Relaxed structures: Fd-3m Ge(111) on P2/c MgWO4(010)

5 cells of Ge(111) on 3 of MgWO4(010), with [1-21] along [10-1]; the film is strained by +2.5% and −3.5% in the plane and +0.4% along its normal. The learned potential PET-MAD placed the film on the substrate, for up to three pairs of terminations. DFT then relaxed up to 6 Å on each side of the interface, with the rest of the substrate held and the rest of the film rigid, and the same atoms of each slab alone.

The interface (Ge70H5Mg24O96W24), relaxed in r2SCAN+rVV10:
219
Lattice="4.6955 4.9075 0 -9.2785 4.9075 0 0 0 60.48" pbc="T T F"
O -1.191 2.796 7.443
O -8.081 4.578 7.439
O -3.423 4.578 7.439
O 1.235 4.578 7.439
O -5.811 7.704 7.443
O -1.153 7.704 7.443
Mg 0.003 1.234 7.988
Mg -4.618 6.141 7.988
Mg 0.04 6.141 7.988
W -6.967 3.686 8.501
W -2.309 3.686 8.501
W 2.349 3.686 8.501
O -3.346 2.193 9.023
O 1.312 2.193 9.023
O -5.925 5.181 9.021
O -1.267 5.181 9.021
O 3.391 5.181 9.021
O -3.309 7.1 9.023
O -1.287 2.739 10.205
O -7.979 4.63 10.201
O -3.321 4.63 10.201
O 1.337 4.63 10.201
O -5.907 7.646 10.205
O -1.249 7.646 10.205
W -2.319 1.23 10.672
W -6.94 6.137 10.672
W -2.282 6.137 10.672
Mg -4.63 3.682 11.464
Mg 0.028 3.682 11.464
Mg -4.592 8.589 11.464
O -3.512 1.978 11.773
O 1.146 1.978 11.773
O -5.753 5.383 11.775
O -1.095 5.383 11.775
O 3.563 5.383 11.775
O -3.474 6.886 11.773
O -1.104 2.936 13.134
O -8.155 4.426 13.134
O -3.497 4.426 13.134
O 1.161 4.426 13.134
O -5.725 7.843 13.134
O -1.067 7.843 13.134
Mg 0.009 1.227 13.411
Mg -4.611 6.134 13.411
Mg 0.047 6.134 13.411
W -6.959 3.681 14.243
W -2.301 3.681 14.243
W 2.357 3.681 14.243
O -3.327 2.136 14.67
O 1.331 2.136 14.67
O -5.933 5.225 14.67
O -1.275 5.225 14.67
O 3.383 5.225 14.67
O -3.289 7.044 14.67
O -1.294 2.771 15.881
O -7.966 4.59 15.881
O -3.308 4.59 15.881
O 1.35 4.59 15.881
O -5.915 7.679 15.881
O -1.256 7.679 15.881
W -2.32 1.227 16.308
W -6.94 6.134 16.308
W -2.282 6.134 16.308
Mg -4.63 3.681 17.14
Mg 0.028 3.681 17.14
Mg -4.592 8.588 17.14
O -3.516 1.972 17.417
O 1.142 1.972 17.417
O -5.744 5.389 17.417
O -1.085 5.389 17.417
O 3.573 5.389 17.417
O -3.479 6.88 17.417
O -1.104 2.936 18.785
O -8.155 4.426 18.785
O -3.497 4.426 18.785
O 1.161 4.426 18.785
O -5.725 7.843 18.785
O -1.067 7.843 18.785
Mg 0.009 1.227 19.062
Mg -4.611 6.134 19.062
Mg 0.047 6.134 19.062
W -6.959 3.681 19.894
W -2.301 3.681 19.894
W 2.357 3.681 19.894
O -3.327 2.136 20.321
O 1.331 2.136 20.321
O -5.933 5.225 20.321
O -1.275 5.225 20.321
O 3.383 5.225 20.321
O -3.289 7.044 20.321
O -1.294 2.771 21.532
O -7.966 4.59 21.532
O -3.308 4.59 21.532
O 1.35 4.59 21.532
O -5.915 7.679 21.532
O -1.256 7.679 21.532
W -2.32 1.227 21.959
W -6.94 6.134 21.959
W -2.282 6.134 21.959
Mg -4.63 3.681 22.791
Mg 0.028 3.681 22.791
Mg -4.592 8.588 22.791
O -3.516 1.972 23.068
O 1.142 1.972 23.068
O -5.744 5.389 23.068
O -1.085 5.389 23.068
O 3.573 5.389 23.068
O -3.479 6.88 23.068
O -1.1 2.943 24.424
O -3.477 4.447 24.436
O 1.161 4.419 24.439
O -5.742 7.822 24.439
O -8.15 4.418 24.47
O -1.062 7.86 24.459
Mg 0.023 1.24 24.724
Mg 0.044 6.131 24.721
Mg -4.609 6.133 24.754
W -2.302 3.671 25.535
W 2.366 3.688 25.544
W -2.26 8.582 25.575
O -3.309 2.15 25.947
O 3.393 5.205 25.948
O 1.303 2.162 26.039
O -5.951 5.226 26.007
O -1.228 5.196 26.021
O -3.249 7.039 25.987
O -1.234 2.744 27.152
O -3.267 4.565 27.188
O 1.339 4.623 27.185
O -1.191 7.608 27.22
O -5.929 7.705 27.183
O -7.96 4.617 27.266
W -2.286 1.232 27.628
W -2.188 6.068 27.667
W -6.964 6.178 27.672
Mg 0.051 3.669 28.283
Mg -4.616 3.692 28.374
Mg -4.598 8.556 28.384
O -5.713 5.454 28.635
O -3.416 6.867 28.593
O -3.394 2.067 28.724
O 3.539 5.344 28.726
O 1.276 2.13 28.986
O -1.209 5.176 28.988
Ge -5.294 3.906 30.928
Ge -4.41 7.994 30.951
Ge 1.268 1.992 31.116
Ge -1.579 5.076 31.155
Ge 2.076 5.905 31.207
Ge -1 2.712 31.73
Ge -3.884 5.715 31.775
Ge -7.442 4.581 31.856
Ge 2.797 3.715 31.97
Ge -0.014 6.727 32.024
Ge -0.969 2.759 34.266
Ge -7.469 4.751 34.309
Ge -3.715 5.7 34.256
Ge 2.737 3.716 34.407
Ge -0.03 6.661 34.445
Ge -0.378 0.511 35.132
Ge -3.144 3.461 35.134
Ge 0.563 4.414 35.185
Ge -5.891 6.375 35.162
Ge -2.222 7.395 35.16
Ge -0.39 0.518 37.608
Ge -3.162 3.462 37.608
Ge 0.572 4.444 37.608
Ge -5.934 6.407 37.608
Ge -2.2 7.388 37.608
Ge 1.167 2.189 38.435
Ge -5.34 4.152 38.435
Ge -1.606 5.133 38.435
Ge 2.128 6.115 38.435
Ge -4.378 8.078 38.435
Ge 1.175 2.153 40.887
Ge -5.331 4.116 40.887
Ge -1.597 5.098 40.887
Ge 2.137 6.079 40.887
Ge -4.369 8.042 40.887
Ge -1.002 2.843 41.715
Ge 2.732 3.825 41.715
Ge -7.508 4.806 41.715
Ge -3.774 5.788 41.715
Ge -0.041 6.769 41.715
Ge -0.993 2.808 44.167
Ge 2.741 3.789 44.167
Ge -7.499 4.771 44.167
Ge -3.766 5.752 44.167
Ge -0.032 6.734 44.167
Ge -0.399 0.553 44.995
Ge -3.171 3.498 44.995
Ge 0.563 4.479 44.995
Ge -5.943 6.442 44.995
Ge -2.209 7.423 44.995
Ge -0.403 0.566 47.443
Ge -3.175 3.511 47.443
Ge 0.559 4.492 47.443
Ge -5.948 6.455 47.443
Ge -2.214 7.437 47.443
Ge 1.152 2.244 48.273
Ge -5.354 4.207 48.273
Ge -1.621 5.188 48.273
Ge 2.113 6.17 48.273
Ge -4.393 8.133 48.273
Ge 1.147 2.243 50.718
Ge -5.36 4.206 50.718
Ge -1.626 5.188 50.718
Ge 2.108 6.169 50.718
Ge -4.398 8.132 50.718
Ge -1.033 2.94 51.505
Ge 2.701 3.921 51.505
Ge -7.539 4.903 51.505
Ge -3.805 5.884 51.505
Ge -0.071 6.866 51.505
H -1.039 2.951 53.046
H 2.695 3.933 53.046
H -7.545 4.914 53.046
H -3.811 5.896 53.046
H -0.077 6.877 53.046

The strained slab of Fd-3m Ge(111) alone (Ge70H5), relaxed in r2SCAN+rVV10:
75
Lattice="4.6955 4.9075 0 -9.2785 4.9075 0 0 0 35.84" pbc="T T F"
Ge 1.195 2.062 6.702
Ge -5.268 4.059 6.719
Ge -1.558 5.03 6.748
Ge 2.178 6.074 7.711
Ge -4.25 7.987 7.712
Ge -0.828 2.92 7.891
Ge -7.314 4.885 7.876
Ge -3.688 5.608 7.923
Ge -0.143 6.778 7.875
Ge 2.662 3.67 7.967
Ge -0.986 2.74 10.37
Ge -7.492 4.699 10.361
Ge -3.739 5.703 10.395
Ge -0.003 6.684 10.362
Ge 2.748 3.722 10.454
Ge -0.378 0.507 11.241
Ge -3.151 3.449 11.236
Ge 0.555 4.443 11.239
Ge -5.922 6.375 11.242
Ge -2.19 7.382 11.238
Ge -0.388 0.528 13.689
Ge -3.16 3.473 13.689
Ge 0.574 4.455 13.689
Ge -5.932 6.418 13.689
Ge -2.199 7.399 13.689
Ge 1.169 2.2 14.517
Ge -5.338 4.163 14.517
Ge -1.604 5.144 14.517
Ge 2.13 6.126 14.517
Ge -4.376 8.089 14.517
Ge 1.177 2.164 16.969
Ge -5.329 4.127 16.969
Ge -1.595 5.109 16.969
Ge 2.139 6.09 16.969
Ge -4.367 8.053 16.969
Ge -1 2.854 17.796
Ge 2.734 3.835 17.796
Ge -7.506 4.817 17.796
Ge -3.772 5.798 17.796
Ge -0.039 6.78 17.796
Ge -0.991 2.819 20.248
Ge 2.742 3.8 20.248
Ge -7.498 4.782 20.248
Ge -3.764 5.763 20.248
Ge -0.03 6.745 20.248
Ge -0.397 0.564 21.076
Ge -3.169 3.508 21.076
Ge 0.565 4.49 21.076
Ge -5.941 6.453 21.076
Ge -2.207 7.434 21.076
Ge -0.401 0.577 23.525
Ge -3.173 3.522 23.525
Ge 0.561 4.503 23.525
Ge -5.946 6.466 23.525
Ge -2.212 7.448 23.525
Ge 1.154 2.255 24.354
Ge -5.353 4.218 24.354
Ge -1.619 5.199 24.354
Ge 2.115 6.181 24.354
Ge -4.391 8.144 24.354
Ge 1.148 2.254 26.799
Ge -5.358 4.217 26.799
Ge -1.624 5.199 26.799
Ge 2.11 6.18 26.799
Ge -4.396 8.143 26.799
Ge -1.031 2.95 27.586
Ge 2.703 3.932 27.586
Ge -7.537 4.913 27.586
Ge -3.803 5.895 27.586
Ge -0.069 6.876 27.586
H -1.037 2.962 29.128
H 2.697 3.944 29.128
H -7.543 4.925 29.128
H -3.809 5.907 29.128
H -0.075 6.888 29.128
